Relaxed structures: amorphous SiO2/HfO2 with an oxide layer of 75% Tc and 25% In

Each slab has the added oxide between SiO2 below and HfO2 above. Learned potentials melted, quenched and relaxed it. DFT then relaxed only its middle, for up to 12 steps.

A slab (Hf24In2O120Si24Tc6), relaxed in r2SCAN:
176
Lattice="10.5 0 0 0 10.5 0 0 0 32" pbc="T T F"
O 3.533 9.895 5.407
O 1.272 0.677 5.496
O 3.287 2.171 5.463
O 9.991 2.781 5.85
O 3.229 7.18 5.756
Si 2.821 0.724 6.01
O 2.45 4.68 5.973
O 9.232 0.253 6.199
O 5.011 3.895 6.151
Si 0.002 1.269 6.257
O 7.404 2.807 6.306
Si 3.462 3.5 6.37
Si 3.416 8.642 6.437
Si 2.376 6.126 6.668
Si 8.826 3.444 6.778
O 0.836 6.633 6.83
O 8.62 5.064 6.877
Si 6.089 3.212 7.154
O 1.993 8.897 7.233
O 7.237 9.408 7.324
O 4.726 8.61 7.371
Si 8.752 9.887 7.498
O 3.221 0.674 7.616
O 6.768 6.92 7.57
O 9.786 8.64 7.671
O 0.48 1.343 7.816
Si 0.744 7.982 7.76
O 5.498 1.942 7.976
O 3.233 3.182 7.969
Si 7.53 5.58 7.992
Si 6.188 8.374 7.988
O 6.457 4.384 8.205
O 3.021 6.167 8.183
O 9.069 2.975 8.32
Si 3.953 1.817 8.518
O 8.807 0.345 8.818
Si 9.789 1.639 8.877
O 1.107 7.569 9.292
O 8.021 5.623 9.579
Si 2.534 6.832 9.598
O 6.035 8.675 9.588
O 3.799 1.69 10.052
O 3.614 7.907 10.101
O 0.076 1.716 10.268
O 2.404 5.737 10.746
Si 4.891 8.618 10.761
Si 7.678 4.844 10.975
O 6.333 3.903 11.179
O 8.904 3.88 11.44
O 4.361 10.031 11.373
Si 3.783 1.033 11.506
Si 0.874 2.09 11.62
O 1.299 3.632 11.597
O 2.201 1.165 11.931
Si 1.55 5.181 11.994
O 5.505 7.771 11.988
O 7.54 5.997 12.136
O 4.831 1.931 12.347
O 0.272 6.103 12.256
Si 6.065 2.962 12.512
O 10.215 1.942 12.764
O 7.49 2.2 12.838
Si 8.941 2.964 12.808
Si 6.628 7.142 12.952
O 2.51 5.144 13.31
O 7.818 8.117 13.414
In 9.391 6.825 13.499
O 5.732 3.86 13.795
O 9.117 3.933 14.076
O 5.906 6.414 14.206
O 5.988 0.194 14.387
O 1.492 0.153 14.527
O 2.666 2.785 14.525
O 8.726 0.143 14.813
Si 2.649 4.474 14.761
Si 5.578 5 14.937
Tc 1.659 1.551 15.421
O 4.025 4.95 15.418
O 9.578 6.36 15.435
Tc 7.23 0.496 15.475
O 1.414 4.678 15.739
O 0.122 2.217 15.783
Hf 9.935 4.519 15.793
O 7.176 2.124 16.1
O 6.456 4.719 16.244
O 2.721 8.875 16.356
O 2.432 1.149 16.855
O 6.944 10.057 16.937
O 9.004 3.996 17.438
Hf 7.157 3.627 17.746
Tc 3.225 8.779 17.947
O 4.931 2.427 18.108
O 3.988 7.311 18.108
O 4.379 10.081 18.33
O 1.151 6.152 18.389
O 9.762 8.075 18.649
O 3.754 4.769 18.733
Hf 6.27 0.17 18.833
O 1.83 8.934 19.006
O 7.29 1.934 19.164
O 6.782 4.878 19.24
O 2.38 2.364 19.311
Tc 3.916 3.222 19.302
Tc 0.002 6.795 19.422
O 7.11 9.08 19.443
O 9.364 5.524 19.714
O 5.188 2.895 20.595
O 5.932 0.364 20.89
Hf 7.45 5.652 20.86
O 3.551 7.874 20.956
O 0.693 0.538 21.108
O 0.745 7.182 21.051
O 3.292 0.473 21.183
O 8.958 3.571 21.187
O 3.098 3.78 21.179
O 8.65 7.471 21.207
In 2.047 9.213 21.211
Hf 7.123 2.121 21.312
O 8.361 0.403 21.407
O 6.181 7.051 21.442
Hf 7.262 9.041 21.406
Hf 2.086 2.018 21.457
O 6.577 4.286 22.03
O 0.72 4.583 22.299
Hf 4.513 7.473 22.547
Hf 9.906 0.369 22.645
Hf 4.636 3.774 22.594
Hf 4.681 0.304 22.655
Tc 9.779 3.805 22.721
Hf 9.933 7.54 22.712
O 0.466 2.269 22.826
O 0.586 9.132 22.771
O 5.844 9.148 22.83
O 5.872 1.967 22.908
O 3.308 2.111 23.144
O 8.897 5.471 23.095
O 3.839 5.593 23.113
O 8.6 2.243 23.178
O 8.628 9.068 23.173
O 3.339 9.169 23.209
O 9.815 0.345 24.813
O 4.563 0.355 24.799
O 9.817 3.847 24.816
O 4.564 3.852 24.799
O 9.816 7.349 24.816
O 4.565 7.354 24.795
O 2.036 0.349 24.994
O 7.289 0.358 25.006
O 2.039 3.852 24.997
O 7.29 3.855 25.004
O 2.036 7.352 24.993
O 7.293 7.357 25.005
Hf 3.156 2.101 25.28
Hf 8.407 2.105 25.3
Hf 3.155 5.604 25.28
Hf 8.407 5.605 25.3
Hf 3.155 9.102 25.278
Hf 8.407 9.107 25.298
Hf 0.574 0.347 26.393
Hf 5.815 0.357 26.387
Hf 0.576 3.848 26.395
Hf 5.817 3.856 26.387
Hf 0.575 7.349 26.395
Hf 5.817 7.356 26.384
O 1.726 2.098 26.812
O 4.526 2.108 26.756
O 6.967 2.108 26.822
O 9.784 2.099 26.768
O 1.722 5.603 26.812
O 4.524 5.609 26.754
O 6.964 5.606 26.817
O 9.779 5.597 26.773
O 1.724 9.096 26.812
O 4.524 9.106 26.752
O 6.964 9.108 26.818
O 9.78 9.105 26.772

A slab (Hf24In2O120Si24Tc6), relaxed in r2SCAN:
176
Lattice="10.5 0 0 0 10.5 0 0 0 31" pbc="T T F"
O 6.418 1.572 5.035
O 4.098 6.416 5.036
O 6.151 4.342 5.061
O 1.29 6.825 5.08
O 8.534 3.008 5.208
O 9.166 7.465 5.18
O 7.341 9.453 5.342
O 0.769 2.7 5.607
Si 6.956 3.012 5.604
O 6.619 6.899 5.612
O 4.811 10.078 5.6
O 10.021 4.987 5.67
Si 5.498 5.743 5.668
Si 6.309 0.128 5.794
Si 10.364 6.546 5.81
Si 2.75 7.057 5.775
Si 7.791 7.989 5.895
Si 9.867 3.431 6.015
O 2.774 8.665 6.006
O 2.642 0.963 6.065
Si 3.431 10.082 6.429
Si 2.055 2.389 6.563
O 3.116 3.634 6.583
O 6.863 2.955 7.237
O 5.06 5.32 7.175
O 2.64 6.227 7.169
O 6.517 0.387 7.379
O 10.346 6.828 7.421
Si 3.524 4.917 7.528
O 8.091 8.083 7.503
O 9.66 3.035 7.59
O 3.594 10.123 8.035
O 1.585 2.335 8.121
Si 6.589 1.735 8.265
Si 9.029 7.041 8.342
O 8.13 5.674 8.515
Si 0.199 2.817 8.821
O 5.139 2.035 8.972
O 3.393 4.686 9.09
O 7.594 1.513 9.509
O 1.483 9.934 9.62
Si 3.097 9.937 9.561
O 10.256 1.503 9.651
O 0.342 4.046 9.81
O 9.539 7.438 9.816
O 5.958 4.677 9.898
Si 7.312 5.58 9.95
O 6.706 7.116 10.157
O 3.626 8.538 10.245
Si 4.402 4.696 10.335
Si 0.367 0.272 10.432
O 3.532 0.687 10.49
Si 4.602 1.895 10.503
O 6.801 9.756 10.612
O 9.627 9.803 10.692
Si 7.184 0.809 10.917
O 4.052 3.302 11.091
O 8.237 5.117 11.158
O 4.082 6.031 11.212
Si 9.537 8.286 11.177
Si 6.77 8.281 11.258
O 5.819 1.476 11.478
Si 4.03 7.606 11.504
In 10.06 4.346 11.64
O 0.972 0.827 11.889
O 8.257 1.078 12.052
O 0.322 7.939 12.076
O 8.179 8.122 12.06
O 5.414 8.134 12.174
O 1.1 5.439 12.559
O 2.856 7.701 12.695
Si 1.333 6.95 12.824
O 0.13 0.375 13.004
O 9.747 2.982 13.11
Si 9.345 1.453 13.182
O 2.576 10.263 13.808
O 8.126 5.9 13.946
O 1.304 7.423 14.425
O 8.807 0.881 14.594
Tc 2.342 8.895 14.687
O 6.335 4.399 15.348
Tc 7.63 5.473 15.483
O 4.681 6.61 15.488
O 9.562 7.543 15.671
In 7.38 0.605 15.877
O 5.606 1.814 15.867
O 3.717 8.853 15.904
O 6.22 9.35 15.932
O 0.167 2.444 16.011
O 1.06 9.401 16.135
O 8.884 4.718 16.338
O 7.024 6.927 16.431
Tc 5.292 7.897 16.396
Tc 10.07 8.66 16.788
O 3.051 2.241 16.87
O 8.795 9.787 17.037
O 8.194 2.078 17.263
Tc 4.665 2.161 17.294
Tc 9.917 2.404 17.486
O 5.123 3.635 18.096
O 5.071 7.675 18.14
O 10.461 7.807 18.228
O 4.952 0.791 18.303
O 0.069 1.005 18.286
O 10.388 3.845 18.333
O 1.242 5.914 20.126
O 6.35 9.487 20.12
O 6.333 2.325 20.19
O 3.817 2.363 20.199
O 9.121 2.389 20.188
O 4.244 5.878 20.179
O 9.203 5.921 20.188
O 1.123 9.419 20.182
O 9.154 9.41 20.194
O 3.841 9.457 20.189
O 1.099 2.42 20.277
Hf 5.062 7.852 20.286
Hf 5.059 3.969 20.369
Hf 5.2 0.642 20.549
Hf 10.466 0.653 20.515
Hf 0.028 4.188 20.491
Hf 0.016 7.664 20.47
O 6.71 7.434 21.422
O 6.714 4.386 21.46
Hf 7.798 2.404 21.635
Hf 2.643 5.918 21.637
Hf 7.796 9.39 21.616
Hf 2.498 2.395 21.734
Hf 7.987 5.914 21.745
Hf 2.506 9.417 21.709
O 1.448 7.625 21.94
O 1.396 0.642 22.002
O 6.689 0.635 21.971
O 1.472 4.221 21.966
O 9.183 0.659 22.133
O 3.993 4.111 22.113
O 3.983 7.686 22.082
O 3.94 0.655 22.169
O 9.223 4.138 22.151
O 9.22 7.68 22.152
O 2.812 2.408 23.814
O 8.062 2.408 23.817
O 2.812 5.91 23.814
O 8.062 5.909 23.817
O 2.812 9.408 23.814
O 8.062 9.406 23.816
O 0.089 2.405 24.017
O 5.341 2.407 24.012
O 0.09 5.905 24.015
O 5.341 5.907 24.011
O 0.09 9.406 24.014
O 5.34 9.408 24.011
Hf 4.229 0.658 24.299
Hf 9.479 0.653 24.301
Hf 4.229 4.158 24.297
Hf 9.477 4.155 24.302
Hf 4.228 7.657 24.297
Hf 9.477 7.655 24.302
Hf 1.565 2.405 25.401
Hf 6.814 2.406 25.402
Hf 1.565 5.904 25.401
Hf 6.815 5.906 25.402
Hf 1.566 9.404 25.401
Hf 6.813 9.406 25.401
O 0.42 0.654 25.827
O 2.862 0.657 25.771
O 5.669 0.658 25.823
O 8.111 0.656 25.774
O 0.42 4.155 25.829
O 2.86 4.157 25.77
O 5.669 4.158 25.825
O 8.11 4.158 25.775
O 0.421 7.655 25.826
O 2.862 7.657 25.773
O 5.67 7.658 25.823
O 8.111 7.657 25.776

A slab (Hf24In2O120Si24Tc6), relaxed in r2SCAN:
176
Lattice="10.5 0 0 0 10.5 0 0 0 32" pbc="T T F"
O 5.259 4.156 5.521
O 2.559 4.74 5.451
O 4.433 6.752 5.465
O 10.474 4.151 5.788
Si 4.066 5.213 5.899
O 2.59 8.597 5.897
O 5.955 1.586 6.005
O 5.133 9.379 5.96
O 7.864 3.404 6.198
O 10.284 9.016 6.176
Si 4.122 8.143 6.304
Si 6.244 3.152 6.385
Si 1.242 4.993 6.402
O 0.971 6.608 6.434
O 7.634 10.082 6.462
Si 6.064 0.06 6.619
Si 1.165 8.214 6.605
Si 9.262 3.897 6.863
Si 8.955 9.348 7.101
O 3.843 5.244 7.498
O 9.126 5.378 7.505
O 8.441 7.936 7.675
O 5.896 3.523 7.931
O 4.256 7.725 7.902
O 1.379 4.453 7.954
O 5.434 0.229 8.119
O 9.848 2.943 8.077
O 1.408 8.662 8.138
O 6.817 6.023 8.278
O 9.446 10.3 8.315
Si 8.358 6.497 8.355
Si 3.867 6.323 8.691
Si 6.134 4.733 8.992
Si 0.545 3.571 9.052
O 7.431 1.192 9.373
O 2.472 6.643 9.458
Si 5.869 0.805 9.56
Si 1.832 8.146 9.585
Si 8.793 0.37 9.661
O 4.857 5.491 9.704
O 1.604 2.611 9.862
O 8.94 6.578 9.859
O 7.179 4.089 10.028
O 5.071 2.086 10.195
O 10.308 4.408 10.243
O 9.824 1.339 10.434
O 2.954 8.995 10.382
O 0.475 8.308 10.457
O 8.416 9.704 10.723
O 5.667 10.131 10.656
Si 9.572 5.626 11.015
Si 1.93 2.162 11.41
Si 7.388 3.952 11.625
O 2.258 0.588 11.652
Si 4.854 2.54 11.762
O 3.283 2.935 11.925
Si 2.747 9.56 11.892
Si 9.643 1.815 11.985
O 8.318 5.225 11.99
O 0.159 6.34 11.998
Si 0.309 7.955 12.041
O 8.302 2.702 12.065
O 5.871 3.749 12.192
O 0.596 2.461 12.331
Si 8.469 9.693 12.346
Si 5.541 10.213 12.271
O 5.303 1.273 12.683
O 9.429 8.454 12.738
O 1.637 8.647 12.69
O 4.167 9.446 12.688
O 9.266 0.514 12.88
O 6.931 9.636 12.901
O 9.969 4.389 14.324
O 1.477 0.403 14.705
O 7.949 6.212 14.798
O 3.063 6.769 14.803
Tc 9.428 5.626 15.323
O 0.066 6.874 15.328
O 7.368 3.397 15.757
O 10.122 1.897 16.039
Tc 1.183 1.29 16.088
O 7.106 8.852 16.116
O 2.407 2.55 16.214
O 5.982 1.168 16.429
Tc 3.434 6.819 16.426
O 5.109 6.883 16.561
Tc 6.515 2.656 16.994
O 9.305 4.991 17.043
O 2.755 8.279 17.115
O 2.87 5.3 17.173
O 5.131 3.678 17.402
O 1.38 0.26 17.507
Tc 6.814 8.95 17.753
Hf 3.085 3.4 18.07
O 5.136 9.38 18.092
O 7.571 2.415 18.373
O 7.789 10.176 18.359
O 7.425 7.482 18.546
In 3.121 10.022 18.485
O 3.883 1.584 18.583
O 1.087 3.112 18.584
Hf 10.184 4.606 18.744
O 0.945 6.014 19.105
O 4.15 7.153 19.183
O 3.277 3.801 20.035
O 2.144 8.957 20.027
O 9.444 3.233 20.184
O 9.125 5.655 20.231
O 9.46 0.643 20.418
O 6.046 0.665 20.428
In 0.665 1.899 20.415
O 6.079 3.178 20.416
O 9.59 8.281 20.407
O 6.003 5.912 20.463
O 2.533 0.969 20.556
Hf 7.781 1.939 20.609
Hf 0.909 7.36 20.588
O 6.035 8.33 20.558
Hf 4.399 1.979 20.67
Hf 7.862 7.239 20.68
Tc 4.581 7.083 20.796
O 2.779 6.492 21.058
O 0.946 3.521 21.78
Hf 9.557 4.547 21.915
Hf 2.639 4.587 21.883
O 4.152 8.56 21.899
Hf 9.583 9.791 21.922
Hf 2.414 9.956 21.917
Hf 6.125 4.441 21.983
Hf 6.084 9.869 21.957
O 7.88 3.337 22.171
O 0.85 8.694 22.226
O 7.829 8.687 22.151
O 4.282 3.363 22.271
O 0.632 5.985 22.26
O 4.324 0.606 22.36
O 0.751 0.697 22.401
O 7.748 0.694 22.359
O 4.554 5.91 22.39
O 7.802 5.932 22.371
O 2.553 4.795 24.045
O 6.055 4.796 24.045
O 9.556 4.795 24.044
O 2.555 10.044 24.047
O 6.053 10.045 24.046
O 9.557 10.045 24.047
O 2.555 2.07 24.239
O 6.055 2.071 24.241
O 9.552 2.071 24.238
O 2.554 7.322 24.237
O 6.055 7.322 24.24
O 9.554 7.321 24.238
Hf 0.803 0.956 24.528
Hf 4.304 0.955 24.529
Hf 7.803 0.956 24.53
Hf 0.803 6.206 24.527
Hf 4.304 6.207 24.527
Hf 7.804 6.207 24.528
Hf 2.555 3.542 25.628
Hf 6.055 3.542 25.628
Hf 9.554 3.542 25.628
Hf 2.555 8.791 25.629
Hf 6.055 8.792 25.63
Hf 9.556 8.792 25.63
O 0.803 4.836 26.001
O 4.303 4.836 26.001
O 7.806 4.835 26.001
O 0.805 10.086 26.004
O 4.304 10.086 26.005
O 7.804 10.085 26.004
O 0.804 2.395 26.051
O 4.304 2.395 26.054
O 7.804 2.394 26.057
O 0.805 7.644 26.053
O 4.303 7.644 26.053
O 7.805 7.643 26.055

A slab (Hf24In2O120Si24Tc6), relaxed in r2SCAN:
176
Lattice="10.5 0 0 0 10.5 0 0 0 32" pbc="T T F"
O 8.712 0.802 5.463
O 3.571 0.845 5.63
O 0.924 1.578 5.578
O 3.072 6.178 5.619
O 9.361 3.34 5.705
O 2.744 3.464 5.719
O 8.337 8.736 5.905
O 6.132 10.405 5.862
Si 9.87 1.815 6.043
O 0.664 5.128 6.027
Si 2.43 1.911 6.147
O 8.807 6.131 6.115
O 4.128 8.732 6.089
Si 7.721 10.218 6.207
Si 2.249 4.91 6.268
Si 9.651 4.77 6.449
Si 4.583 10.281 6.388
Si 3.612 7.319 6.676
Si 8.448 7.494 6.945
O 9.931 1.533 7.647
O 4.711 6.505 7.554
O 7.008 7.413 7.639
O 2.352 7.602 7.685
O 2.51 1.845 7.774
O 7.852 10.403 7.819
O 2.392 4.998 7.893
O 4.439 0.126 7.991
O 9.295 4.494 8.022
O 9.434 7.773 8.223
O 7.606 2.42 8.316
O 6.715 4.896 8.403
Si 6.062 6.389 8.414
Si 8.604 1.15 8.5
Si 2.115 6.365 8.724
Si 3.667 1.329 8.793
Si 7.96 3.932 8.774
O 4.771 2.489 9.169
O 0.595 6.157 9.245
Si 9.87 7.113 9.601
O 5.794 6.976 9.897
O 9.025 0.695 10.01
O 2.892 6.695 10.081
O 3.163 0.747 10.167
O 8.355 3.663 10.322
O 8.709 6.319 10.429
Si 4.429 3.373 10.525
O 2.846 3.747 10.504
O 10.342 8.308 10.57
O 5.237 4.713 10.872
O 0.905 0.518 11.172
O 2.788 8.904 11.192
O 0.372 3.856 11.254
Si 5.419 6.288 11.315
Si 2.409 10.442 11.318
Si 9.813 0.634 11.434
Si 9.332 3.534 11.6
Si 1.866 4.2 11.725
Si 2.634 7.244 11.656
O 4.66 2.436 11.87
Si 8.336 6.165 12.028
O 9.342 2.01 12.193
O 2.02 5.719 12.183
O 4.224 6.984 12.162
Si 10.276 8.365 12.193
O 6.754 6.36 12.25
O 9.607 9.854 12.448
O 8.768 4.694 12.59
O 2.983 0.559 12.746
O 1.282 7.944 12.668
O 9.197 7.306 12.797
Si 3.492 2.076 12.909
O 2.333 3.183 12.963
O 5.868 10.156 14.12
O 4.249 2.054 14.434
O 0.394 4.352 14.765
Tc 5.281 0.786 15.187
O 2.99 4.865 15.657
O 6.576 1.546 15.906
Tc 1.374 4.578 16.089
O 4.318 10.459 16.437
O 0.819 5.893 16.968
O 5.495 4.22 17.053
O 1.377 3.117 17.221
O 9.171 3.173 17.531
O 4.566 6.785 17.45
O 1.995 10.41 17.493
Tc 4.702 5.258 18.106
O 8.454 10.392 18.149
Tc 3.653 0.052 18.273
In 0.174 10.411 18.484
O 5.665 0.531 18.649
O 3.161 4.58 18.641
O 3.162 1.587 19.112
Hf 1.796 3.129 19.196
Tc 8.998 3.319 19.186
O 3.783 9.173 19.18
Tc 7.182 10.415 19.331
O 8.021 4.649 19.45
O 0.196 1.743 19.524
O 0.146 4.358 19.513
O 10.46 8.734 19.48
O 7.958 1.942 19.557
O 5.605 5.354 19.605
O 6.659 8.771 19.647
O 1.179 6.765 20.484
O 2.234 5.941 21.06
O 6.83 0.28 21.187
O 1.521 3.188 21.317
O 9.438 3.302 21.45
Hf 0.164 8.607 21.388
O 1.426 10.365 21.384
O 9.397 10.365 21.447
O 4.139 3.259 21.474
Hf 0.316 5.136 21.543
O 9.475 6.806 21.518
In 5.354 8.686 21.498
O 6.646 3.26 21.553
O 4.597 6.8 21.613
O 4.252 10.445 21.566
Hf 5.388 4.904 21.653
Hf 0.229 1.505 21.761
Hf 5.437 1.649 21.962
O 1.749 8.306 22.742
O 7.057 8.523 22.666
O 6.969 5.353 22.809
Hf 2.776 10.223 22.948
Hf 2.744 3.303 23.021
Hf 8.105 3.367 22.974
Hf 3.015 6.753 22.974
Hf 8.106 10.331 22.973
Hf 8.26 6.888 23.052
O 1.653 1.536 23.247
O 1.636 5.048 23.219
O 6.901 1.518 23.354
O 9.437 1.594 23.414
O 4.229 4.96 23.414
O 9.447 5.033 23.425
O 4.16 1.613 23.507
O 4.144 8.581 23.484
O 9.475 8.648 23.456
O 3.043 3.304 25.111
O 8.298 3.322 25.11
O 3.049 6.793 25.117
O 8.301 6.822 25.109
O 3.042 10.317 25.12
O 8.295 10.311 25.118
O 0.32 3.315 25.312
O 5.572 3.313 25.298
O 0.328 6.816 25.309
O 5.574 6.81 25.3
O 0.321 10.313 25.325
O 5.567 10.314 25.314
Hf 4.451 1.565 25.601
Hf 9.708 1.565 25.603
Hf 4.452 5.06 25.595
Hf 9.708 5.068 25.596
Hf 4.459 8.559 25.598
Hf 9.708 8.563 25.608
Hf 1.792 3.311 26.699
Hf 7.036 3.317 26.691
Hf 1.791 6.807 26.701
Hf 7.042 6.813 26.691
Hf 1.793 10.311 26.708
Hf 7.039 10.315 26.699
O 0.641 1.566 27.133
O 3.082 1.564 27.077
O 5.889 1.57 27.124
O 8.328 1.572 27.065
O 0.638 5.066 27.129
O 3.081 5.051 27.071
O 5.887 5.064 27.12
O 8.328 5.072 27.061
O 0.643 8.558 27.138
O 3.083 8.555 27.065
O 5.892 8.561 27.122
O 8.331 8.564 27.074

A slab (Hf24In2O120Si24Tc6), relaxed in r2SCAN:
176
Lattice="10.5 0 0 0 10.5 0 0 0 32" pbc="T T F"
O 4.519 5.859 5.45
O 6.736 7.377 5.589
O 4.384 8.617 5.552
O 4.951 3.143 5.785
O 8.844 5.83 5.928
O 5.227 0.574 5.987
Si 5.155 7.275 5.973
O 8.979 3.137 6.126
O 2.621 10.382 6.239
O 0.638 4.596 6.384
Si 4.517 4.554 6.441
Si 8.043 7.101 6.524
Si 4.161 9.939 6.458
O 8.569 0.456 6.633
Si 9.541 4.578 6.643
O 9.036 8.365 6.586
O 1.422 2.11 6.694
Si 5.426 1.963 6.802
Si 8.461 1.982 7.148
O 3.075 4.313 7.135
Si 1.624 3.633 7.248
Si 1.598 0.597 7.275
O 6.899 2.22 7.367
Si 9.264 9.726 7.423
O 5.689 4.797 7.548
O 0.322 10.137 7.467
O 5.017 7.252 7.6
O 7.51 6.721 8.022
O 4.37 9.854 8.098
O 4.508 1.939 8.156
O 9.303 4.631 8.277
Si 6.006 6.187 8.32
O 9.339 2.092 8.53
O 2.257 0.732 8.753
O 1.1 3.578 8.801
Si 3.866 0.668 8.939
O 8.564 9.489 8.89
Si 10.008 3.449 9.162
O 5.704 6.094 9.925
O 6.851 2.324 9.995
O 4.343 0.507 10.445
Si 8.747 9.735 10.491
O 9.819 3.251 10.758
O 4.399 3.092 10.876
O 10.17 5.995 10.878
O 10.208 9.132 10.949
O 8.76 0.781 11.036
O 0.823 1.014 11.075
O 7.479 9.047 11.181
Tc 5.997 2.847 11.329
O 2.403 9.398 11.32
Si 9.948 1.795 11.465
Si 5.726 5.867 11.539
Si 0.926 9.963 11.624
Si 3.799 10.146 11.699
O 6.633 4.5 11.8
O 4.91 9.05 12.037
O 4.282 5.565 12.213
O 1.82 4.692 12.347
Tc 0.35 5.822 12.412
O 6.455 7.032 12.357
Si 6.455 8.659 12.373
O 6.186 1.743 12.609
O 3.542 0.697 12.874
O 0.839 7.336 12.942
O 10.038 2.021 13.082
Si 3.238 4.796 13.193
O 0.721 10.149 13.241
O 9.708 5.219 13.487
O 3.761 3.31 13.578
O 6.865 9.329 13.763
Si 0.512 1.068 13.978
Si 3.451 1.784 14.08
O 1.856 1.776 14.468
O 2.893 5.673 14.498
In 5.901 10.411 15.126
O 4.453 1.288 15.223
O 10.124 0.709 15.328
Si 2.863 5.767 16.134
O 7.379 1.148 16.177
O 8.434 9.144 16.193
O 4.111 6.833 16.421
Tc 9.039 1.378 16.579
O 2.871 4.216 16.608
O 5.524 8.979 16.61
O 9.299 3.009 16.652
O 1.572 6.441 16.819
O 7.24 6.732 16.77
O 2.84 9.356 16.944
Tc 8.279 7.908 17.343
O 1.931 1.82 17.54
Tc 4.078 8.414 17.542
O 9.835 7.231 17.614
Si 2.45 3.321 17.925
O 9.476 0.671 18.058
Hf 1.207 6.986 18.717
O 3.215 7.253 18.651
O 3.818 3.309 18.787
O 1.237 4.001 18.793
O 7.76 8.654 18.86
In 1.165 0.677 19.008
O 0.882 8.975 19.133
O 4.645 9.239 19.054
O 8.331 5.843 19.185
O 8.271 3.064 19.313
O 6.033 4.612 19.498
Tc 7.71 4.494 19.987
O 1.577 5.9 20.4
O 0.051 1.89 20.467
O 2.341 0.085 20.612
O 5.857 2.047 20.597
Hf 4.539 3.466 20.588
Hf 0.875 3.8 20.796
O 6.117 7.462 20.797
O 9.835 7.483 20.776
Hf 7.99 8.528 20.922
O 2.654 2.845 21.055
O 2.754 8.063 21.101
Hf 4.599 8.935 21.118
O 9.469 4.586 21.151
Hf 0.896 9.047 21.264
O 9.384 9.958 21.313
O 6.599 9.869 21.494
O 7.087 4.659 21.77
O 4.303 5.217 21.764
Hf 2.625 6.341 22.212
Hf 2.632 1.226 22.323
Hf 6.095 1.162 22.313
Hf 9.82 1.2 22.288
Hf 9.896 6.182 22.34
Hf 6.021 6.243 22.359
O 4.298 10.444 22.365
O 1.077 5.039 22.595
O 7.972 7.322 22.679
O 0.976 10.428 22.71
O 7.968 1.948 22.754
O 4.469 2.433 22.814
O 0.865 2.453 22.839
O 0.903 7.61 22.805
O 4.473 7.589 22.823
O 2.689 6.416 24.445
O 6.183 6.411 24.449
O 9.681 6.412 24.446
O 2.693 1.16 24.47
O 6.185 1.158 24.471
O 9.68 1.157 24.471
O 2.692 8.943 24.643
O 6.194 8.941 24.646
O 9.69 8.941 24.644
O 2.69 3.686 24.655
O 6.185 3.684 24.665
O 9.686 3.683 24.66
Hf 0.94 7.826 24.923
Hf 4.441 7.824 24.925
Hf 7.94 7.823 24.927
Hf 0.938 2.572 24.952
Hf 4.437 2.568 24.957
Hf 7.935 2.57 24.958
Hf 2.689 5.164 26.034
Hf 6.185 5.164 26.041
Hf 9.687 5.164 26.036
Hf 2.693 10.402 26.047
Hf 6.192 10.402 26.05
Hf 9.69 10.402 26.049
O 0.939 1.197 26.422
O 4.439 1.196 26.431
O 7.934 1.198 26.432
O 0.936 6.456 26.395
O 4.435 6.456 26.402
O 7.934 6.456 26.404
O 0.939 4.016 26.47
O 4.434 4.014 26.477
O 7.937 4.017 26.475
O 0.941 9.254 26.461
O 4.443 9.252 26.461
O 7.944 9.253 26.466
